Relaxed structures: Pa-3 SrN2O6(111) on P3221 SiO2(10-10)

1 cell of SrN2O6(111) on 4 of SiO2(10-10), with [1-10] along [0001]; the film is strained by +3.6% and −0.9% in the plane and +0.1% along its normal. The learned potential PET-MAD placed the film on the substrate, for up to three pairs of terminations. DFT then relaxed up to 6 Å on each side of the interface, with the rest of the substrate held and the rest of the film rigid, and the same atoms of each slab alone.

The strained slab of Pa-3 SrN2O6(111) alone (40 N, 120 O and 20 Sr atoms), relaxed in r2SCAN+rVV10:
180
Lattice="0 10.7655 0 -9.748 -5.3827 0 0 0 35.84" pbc="T T F"
O -9.467 4.883 7.036
O -1.456 5.54 7.033
O -1.532 7.714 6.963
O -2.832 -0.245 7.057
O -4.801 0.694 7.073
O -7.564 5.94 7.055
N -8.529 5.409 7.647
N -1.45 6.657 7.594
N -3.82 0.184 7.66
O -8.533 -2.398 8.839
N -7.878 -1.334 8.842
O -8.464 -0.229 8.825
O -3.819 3.047 8.815
O -5.791 3.951 8.775
N -4.54 4.068 8.79
O -4.026 5.208 8.796
O -6.62 -1.369 8.876
O -3.85 0.103 8.932
O -8.534 5.413 8.924
O -1.359 6.692 8.872
Sr -1.337 9.444 8.95
Sr -1.346 4.113 9.141
Sr -6.261 6.694 9.128
Sr -6.145 1.328 9.152
O -8.537 2.608 9.303
O -3.909 8.07 9.305
O -1.287 1.445 9.378
N -0.844 1.384 10.548
N -8.789 2.322 10.49
N -4.013 8.421 10.497
O -0.069 8.137 11.05
O -5.064 -2.617 11.141
O -0.693 0.282 11.109
O -7.994 1.583 11.142
O -3.085 9.034 11.068
O -0.55 2.448 11.156
O -7.614 6.466 11.338
O -5.213 0.278 11.369
O -5.125 2.443 11.428
O -2.766 4.437 11.436
O -5.755 5.343 11.434
O -0.809 5.377 11.356
N -4.943 1.332 11.979
N -1.847 5.093 11.993
N -6.812 5.75 11.978
O -4.491 1.28 13.147
O -7.06 5.436 13.157
O -1.965 5.461 13.177
O -7.158 -2.464 13.325
O -8.99 -1.267 13.302
N -7.728 -1.339 13.306
O -7.039 -0.284 13.317
Sr -9.38 -4.022 13.481
Sr -4.505 -1.329 13.482
Sr -9.375 1.363 13.48
Sr -4.503 4.054 13.482
O -1.86 -0.197 13.628
O -1.971 8.381 13.634
N -1.286 9.441 13.647
O -0.023 9.378 13.65
O -7.05 2.647 13.786
O -1.949 2.675 13.802
O -4.518 6.827 13.82
N -2.241 2.376 14.986
N -7.156 3.03 14.974
N -4.098 6.752 15.006
O -3.278 2.847 15.525
O -6.204 3.651 15.53
O -1.49 1.608 15.643
O -8.21 2.798 15.624
O -4.009 5.625 15.562
O -3.776 7.8 15.628
O -8.259 -2.899 15.846
O -4.049 -0.071 15.782
O -8.477 5.695 15.777
O -1.018 6.505 15.759
O -6.051 -0.928 15.873
O -8.981 -0.121 15.879
N -8.163 -4.024 16.403
N -5.103 -0.306 16.431
N -0.269 5.736 16.416
O -7.74 -4.103 17.588
O -5.215 0.078 17.619
O -0.561 5.436 17.599
O -2.491 -1.267 17.744
N -1.229 9.427 17.748
O -0.541 -0.284 17.759
O -0.66 8.301 17.767
Sr -7.753 -1.329 17.924
Sr -2.877 1.363 17.922
Sr -7.754 4.054 17.924
Sr -2.882 6.744 17.923
O -5.221 2.998 18.076
O -3.272 3.996 18.091
N -4.536 4.059 18.089
O -5.11 5.185 18.069
O -5.198 -2.708 18.244
O -0.551 2.647 18.228
O -7.767 1.444 18.262
N -5.491 -3.007 19.428
N -7.348 1.37 19.448
N -0.657 3.03 19.416
O -6.527 -2.536 19.967
O -9.454 -1.732 19.972
O -7.258 0.242 20.004
O -7.026 2.417 20.07
O -1.711 2.798 20.066
O -4.739 6.991 20.085
O -4.267 1.122 20.201
O -7.299 5.311 20.224
O -1.978 5.695 20.218
O -2.482 -0.121 20.32
O -9.301 4.455 20.315
O -1.76 7.866 20.287
N -1.664 6.741 20.845
N -3.518 0.353 20.858
N -8.352 5.076 20.873
O -3.811 0.053 22.041
O -1.242 6.663 22.03
O -8.464 5.461 22.061
O -3.909 2.919 22.209
N -4.478 4.044 22.19
O -5.741 4.116 22.186
O -3.79 5.099 22.201
Sr -6.131 1.361 22.365
Sr -1.255 4.054 22.366
Sr -6.126 6.746 22.364
Sr -1.254 9.437 22.366
O -8.47 -2.385 22.518
O -6.521 -1.387 22.533
N -7.785 -1.324 22.531
O -8.359 -0.197 22.511
O -1.269 1.444 22.704
O -8.447 2.675 22.686
O -3.801 8.03 22.67
N -0.828 1.393 23.872
N -8.686 2.376 23.869
N -3.913 8.392 23.854
O -0.641 0.284 24.429
O -9.732 2.786 24.423
O -2.986 9.035 24.407
O -4.95 -2.656 24.489
O -7.878 1.662 24.502
O -0.567 2.448 24.486
O -5.192 0.276 24.701
O -0.713 5.359 24.713
O -7.51 6.493 24.724
O -5.033 2.433 24.764
O -2.697 4.492 24.843
O -5.688 5.321 24.829
N -4.886 1.328 25.318
N -1.748 5.095 25.387
N -6.72 5.752 25.377
O -4.426 1.257 26.483
O -1.818 5.44 26.582
O -6.979 5.475 26.564
Sr -9.357 -3.98 26.704
Sr -4.389 -1.401 26.716
Sr -9.206 1.402 26.714
N -7.609 -1.352 27.037
O -8.864 -1.267 26.979
O -1.941 -0.366 27.03
O -6.918 -0.314 27.04
O -1.889 2.611 26.977
O -6.948 2.668 27.006
Sr -4.425 4.015 26.973
O -4.382 6.793 27.035
O -1.665 8.254 27.047
O -7.06 -2.474 27.077
O -9.689 4.185 27.074
N -1.187 9.406 27.055
N -1.95 2.429 28.241
N -7.016 2.713 28.276
N -4.259 6.843 28.309
O -0.959 1.928 28.819
O -7.995 2.173 28.84
O -2.971 2.761 28.848
O -6.119 3.271 28.905
O -4.172 5.796 28.94
O -4.24 7.969 28.851

The interface (40 N, 240 O, 60 Si and 20 Sr atoms), relaxed in r2SCAN+rVV10:
360
Lattice="0 10.7655 0 -9.748 -5.3827 0 0 0 57.6" pbc="T T F"
O -8.764 -1.437 7.191
O -3.89 -1.437 7.191
O -8.764 3.945 7.191
O -3.89 3.945 7.191
O -6.995 0.761 7.429
O -2.122 0.761 7.429
O -6.995 6.143 7.429
O -2.122 6.143 7.429
Si -8.28 -0.218 7.98
Si -3.406 -0.218 7.98
Si -8.28 5.165 7.98
Si -3.406 5.165 7.98
Si -5.91 1.584 8.198
Si -1.036 1.584 8.198
Si -5.91 6.967 8.198
Si -1.036 6.967 8.198
O -9.342 -4.351 8.287
O -9.342 1.032 8.287
O -4.468 1.032 8.287
O -4.468 6.415 8.287
O -6.19 -2.581 9.142
O -6.19 2.802 9.142
O -1.316 2.802 9.142
O -1.316 8.185 9.142
O -7.778 -0.52 9.544
O -2.904 -0.52 9.544
O -7.778 4.863 9.544
O -2.904 4.863 9.544
Si -7.112 -1.796 10.24
Si -7.112 3.586 10.24
Si -2.238 3.586 10.24
Si -2.238 8.969 10.24
O -8.122 -2.913 10.815
O -8.122 2.47 10.815
O -3.248 2.47 10.815
O -3.248 7.852 10.815
O -6.176 -1.223 11.426
O -6.176 4.16 11.426
O -1.302 4.16 11.426
O -1.302 9.543 11.426
O -5.216 1.18 11.949
O -0.342 1.18 11.949
O -5.216 6.563 11.949
O -0.342 6.563 11.949
Si -8.619 -3.581 12.194
Si -8.619 1.802 12.194
Si -3.745 1.802 12.194
Si -3.745 7.185 12.194
Si -6.179 0 12.495
Si -1.305 0 12.495
Si -6.179 5.383 12.495
Si -1.305 5.383 12.495
O -7.656 0.604 12.721
O -2.782 0.604 12.721
O -7.656 5.987 12.721
O -2.782 5.987 12.721
O -8.641 -2.398 13.289
O -8.641 2.984 13.289
O -3.767 2.984 13.289
O -3.767 8.367 13.289
O -5.636 -0.604 13.887
O -5.636 4.779 13.887
O -0.762 4.779 13.887
O -0.762 10.161 13.887
Si -9.575 -1.794 14.455
Si -4.701 -1.794 14.455
Si -9.575 3.589 14.455
Si -4.701 3.589 14.455
O -5.636 -2.984 15.024
O -5.636 2.398 15.024
O -0.762 2.398 15.024
O -0.762 7.781 15.024
O -8.641 -1.19 15.622
O -3.767 -1.19 15.622
O -8.641 4.193 15.622
O -3.767 4.193 15.622
O -7.656 -4.193 16.19
O -7.656 1.19 16.19
O -2.782 1.19 16.19
O -2.782 6.573 16.19
Si -6.179 1.794 16.416
Si -1.305 1.794 16.416
Si -6.179 7.177 16.416
Si -1.305 7.177 16.416
Si -8.616 0 16.716
Si -3.742 0 16.716
Si -8.616 5.383 16.716
Si -3.742 5.383 16.716
O -5.219 0.604 16.942
O -0.345 0.604 16.942
O -5.219 5.987 16.942
O -0.345 5.987 16.942
O -6.204 -2.398 17.51
O -6.204 2.984 17.51
O -1.33 2.984 17.51
O -1.33 8.367 17.51
O -8.073 -0.604 18.108
O -3.199 -0.604 18.108
O -8.073 4.779 18.108
O -3.199 4.779 18.108
Si -7.138 -1.794 18.676
Si -7.138 3.588 18.676
Si -2.264 3.588 18.676
Si -2.264 8.971 18.676
O -8.073 -2.984 19.245
O -8.073 2.398 19.245
O -3.199 2.398 19.245
O -3.199 7.781 19.245
O -6.204 -1.19 19.843
O -6.204 4.193 19.843
O -1.33 4.193 19.843
O -1.33 9.575 19.843
O -5.219 1.19 20.411
O -0.345 1.19 20.411
O -5.219 6.573 20.411
O -0.345 6.573 20.411
Si -8.616 -3.588 20.637
Si -8.616 1.794 20.637
Si -3.742 1.794 20.637
Si -3.742 7.177 20.637
Si -6.179 0 20.937
Si -1.305 0 20.937
Si -6.179 5.383 20.937
Si -1.305 5.383 20.937
O -7.656 0.604 21.163
O -2.782 0.604 21.163
O -7.656 5.987 21.163
O -2.782 5.987 21.163
O -8.641 -2.398 21.731
O -8.641 2.984 21.731
O -3.767 2.984 21.731
O -3.767 8.367 21.731
O -5.631 -0.633 22.326
O -5.652 4.779 22.334
O -0.762 4.788 22.323
O -0.734 10.191 22.329
Si -9.441 -1.652 22.918
Si -4.595 -1.716 22.937
Si -9.566 3.605 22.901
Si -4.711 3.582 22.879
O -5.627 2.403 23.492
O -0.781 7.833 23.483
O -5.377 -2.925 23.698
O -8.37 -0.85 23.816
O -0.522 2.681 23.806
O -3.62 -0.994 23.994
O -3.725 4.227 23.975
O -8.61 4.187 24.065
O -7.54 6.585 24.375
O -2.596 1.353 24.636
O -2.804 6.631 24.612
Si -6.139 7.157 24.917
Si -1.285 7.178 24.871
O -7.536 1.365 25.009
Si -6.02 1.909 24.992
Si -8.504 0.074 25.145
Si -1.138 1.907 25.072
Si -8.469 5.439 25.071
Si -3.637 5.354 25.101
Si -3.544 0.145 25.155
O -0.291 5.967 25.27
O -5.037 0.704 25.43
O -0.162 0.661 25.42
O -5.25 5.789 25.472
O -5.844 3.194 25.949
O -1.331 8.275 26.031
O -6.277 -2.687 26.201
O -8.104 -0.839 26.389
O -1.263 2.866 26.366
O -3.022 4.774 26.43
O -7.661 4.994 26.403
O -2.902 -0.467 26.489
Si -6.121 4.575 26.732
Si -7.294 -1.938 27.246
Si -2.498 3.459 27.242
Si -2.044 9.132 27.212
O -0.668 10.083 27.826
O -3.529 2.527 27.908
O -6.006 -1.06 28.063
O -5.533 4.813 28.125
O -8.098 -2.802 28.242
O -0.183 5.467 28.232
O -9.463 2.812 28.373
O -2.737 8.445 28.409
O -7.211 0.712 28.541
N -9.51 4.032 28.509
O -1.992 4.303 28.68
N -6.313 -0.052 28.868
N -1.088 5.225 28.993
O -8.763 4.663 29.233
O -5.654 0.036 29.885
Sr -4.209 3.86 30.027
O -1.259 5.719 30.101
Sr -8.655 -3.768 30.376
O -1.467 0.266 30.351
N -2.102 1.349 30.432
O -1.473 2.428 30.45
O -5.926 -2.851 30.493
Sr -3.564 -1.485 30.494
O -3.349 1.327 30.49
Sr -8.706 1.523 30.522
O -4.238 6.549 30.479
N -5.476 6.742 30.536
O -6.262 5.78 30.645
O -8.518 -1.106 30.725
O -6.454 2.763 30.707
O -1.063 8.363 31.022
N -8.108 -1.128 31.92
N -6.568 3.092 31.922
N -1.395 7.753 32.069
O -8.008 -2.217 32.516
O -7.802 -0.059 32.485
O -7.633 2.809 32.522
O -5.644 3.678 32.499
O -0.606 6.94 32.596
O -2.52 7.957 32.571
O -5.156 -1.063 32.675
O -2.8 5.026 32.68
O -8.226 5.479 32.687
O -3.24 -0.08 32.905
O -0.391 1.082 32.901
O -2.855 2.872 32.895
N -9.232 -5.017 33.382
N -4.357 -0.396 33.374
N -2.591 4.001 33.352
O -4.675 -0.054 34.536
O -2.106 4.103 34.525
O -9.328 5.304 34.555
O -4.654 5.666 34.695
O -6.604 6.649 34.68
N -5.342 6.721 34.684
O -4.773 7.846 34.703
Sr -6.995 -1.361 34.859
Sr -2.118 1.328 34.86
Sr -6.99 4.019 34.858
Sr -2.119 6.711 34.86
O -9.223 0.197 35.006
N -8.649 1.324 35.025
O -7.385 1.387 35.028
O -9.334 2.384 35.012
O -9.311 -2.675 35.18
O -4.665 2.736 35.164
O -2.133 9.321 35.199
N -9.604 -2.376 36.364
N -4.771 2.352 36.352
N -1.713 9.396 36.385
O -1.623 -0.242 36.94
O -3.819 1.732 36.908
O -0.892 2.536 36.904
O -8.852 -1.608 37.021
O -5.824 2.584 37.002
O -1.391 8.348 37.006
O -8.38 4.26 37.137
O -5.873 -2.484 37.224
O -6.091 -0.312 37.155
O -1.664 5.454 37.16
O -6.596 5.503 37.257
O -3.666 6.311 37.251
N -5.777 -1.359 37.781
N -7.631 5.029 37.795
N -2.717 5.689 37.81
O -5.355 -1.28 38.967
O -7.924 5.329 38.978
O -2.829 5.304 38.997
O -7.903 0.284 39.137
N -8.592 1.338 39.126
O -8.022 2.464 39.145
O -0.106 6.649 39.122
Sr -5.369 1.328 39.302
Sr -0.491 4.019 39.3
Sr -5.367 6.711 39.302
Sr -0.496 9.404 39.301
O -2.724 0.197 39.447
N -2.15 1.324 39.467
O -0.887 1.387 39.47
O -2.835 2.384 39.454
O -7.914 -2.647 39.606
O -5.382 3.938 39.641
O -2.813 8.091 39.622
N -8.02 -3.031 40.794
N -4.962 4.013 40.826
N -3.105 8.389 40.806
O -4.142 7.918 41.346
O -7.068 -3.651 41.35
O -9.074 -2.799 41.444
O -4.641 2.965 41.448
O -4.873 5.14 41.382
O -2.353 9.157 41.463
O -4.913 0.071 41.602
O -1.881 4.26 41.579
O -9.341 5.071 41.597
O -6.915 0.928 41.693
O -9.123 2.899 41.666
O -0.097 5.503 41.699
N -9.027 4.024 42.223
N -1.133 5.029 42.237
N -5.967 0.306 42.252
O -6.079 -0.078 43.439
O -8.604 4.103 43.408
O -1.425 5.329 43.419
O -1.405 0.283 43.579
O -3.355 1.266 43.564
N -2.093 1.338 43.568
O -1.524 2.464 43.587
Sr -8.618 -4.054 43.744
Sr -3.74 -1.363 43.742
Sr -8.617 1.328 43.744
Sr -3.746 4.022 43.743
O -6.085 -2.998 43.896
O -5.974 5.58 43.889
N -5.4 6.707 43.909
O -4.136 6.77 43.912
O -1.415 8.118 44.048
O -8.631 -1.444 44.082
O -6.062 2.708 44.064
N -6.3 3.006 45.247
N -1.528 7.756 45.233
N -8.191 -1.393 45.251
O -8.003 -0.284 45.807
O -7.347 2.597 45.801
O -0.601 7.113 45.785
O -7.93 -2.449 45.865
O -5.493 3.721 45.88
O -2.564 8.039 45.867
O -5.124 -1.111 46.102
O -2.648 2.949 46.143
O -2.807 5.107 46.079
O -8.076 5.407 46.091
O -3.303 0.062 46.208
O -0.311 0.89 46.221
N -2.501 4.054 46.696
N -4.335 -0.37 46.756
N -9.111 5.671 46.765
O -4.593 -0.092 47.942
O -2.041 4.125 47.861
O -9.181 5.326 47.961
Sr -6.972 -1.403 48.082
Sr -6.82 3.98 48.092
Sr -2.003 6.783 48.094
O -9.252 -2.611 48.355
O -9.304 0.365 48.409
N -8.55 1.359 48.433
Sr -2.04 1.368 48.351
O -9.028 2.512 48.425
O -4.563 2.714 48.384
O -4.533 5.697 48.418
O -6.479 6.649 48.357
N -5.223 6.735 48.415
O -1.997 9.355 48.413
O -7.304 1.198 48.452
O -4.675 7.857 48.455
N -9.313 -2.43 49.619
N -4.631 2.67 49.655
N -1.874 9.305 49.687
O -8.321 -1.928 50.197
O -0.585 2.621 50.227
O -5.61 3.21 50.218
O -1.855 8.179 50.229
O -1.787 -0.414 50.318
O -3.733 2.112 50.284
